Relaxed surfaces of BPt2 (P63/mmc)

Miller indices refer to the conventional cell with roughly a = 2.8 Å, c = 10.6 Å. A slab's termination, or an adsorbate's site, needn't be the most stable one. Unless it was free, the lattice is the bulk crystal's, which may come from another functional.

A (10-13) slab (12 B and 24 Pt atoms), relaxed in r2SCAN:
36
Lattice="2.9257 0 0 1.4629 12.8375 0 0 0 26.4091" pbc="T T F"
B 1.465 1.903 7.357
Pt 2.928 3.293 7.357
Pt 2.928 0.465 7.552
Pt 2.93 5.964 7.736
B 1.467 7.342 8.185
Pt 2.931 8.481 9.045
Pt 2.927 11.221 9.234
Pt 1.466 4.436 9.544
B 1.464 12.782 9.503
B 2.929 5.282 10.847
Pt 1.464 0.644 10.881
Pt 1.467 6.879 11.051
Pt 1.463 9.725 11.286
B 2.926 11.346 11.408
Pt 2.927 3.072 11.484
Pt 1.463 11.951 12.923
B 1.465 3.829 12.952
Pt 2.928 5.441 13.046
Pt 2.923 8.232 13.363
Pt 1.462 1.722 13.486
B 1.461 9.844 13.457
Pt 2.924 10.6 14.925
B 2.926 2.326 15.001
Pt 1.463 3.948 15.123
Pt 1.459 6.793 15.358
Pt 2.925 0.192 15.528
B 2.923 8.391 15.562
B 1.462 0.89 16.906
Pt 1.46 9.237 16.865
Pt 2.924 2.452 17.175
Pt 2.921 5.192 17.364
B 1.458 6.331 18.224
Pt 2.921 7.709 18.673
Pt 1.461 0.37 18.857
Pt 2.923 10.38 19.052
B 1.461 11.77 19.052
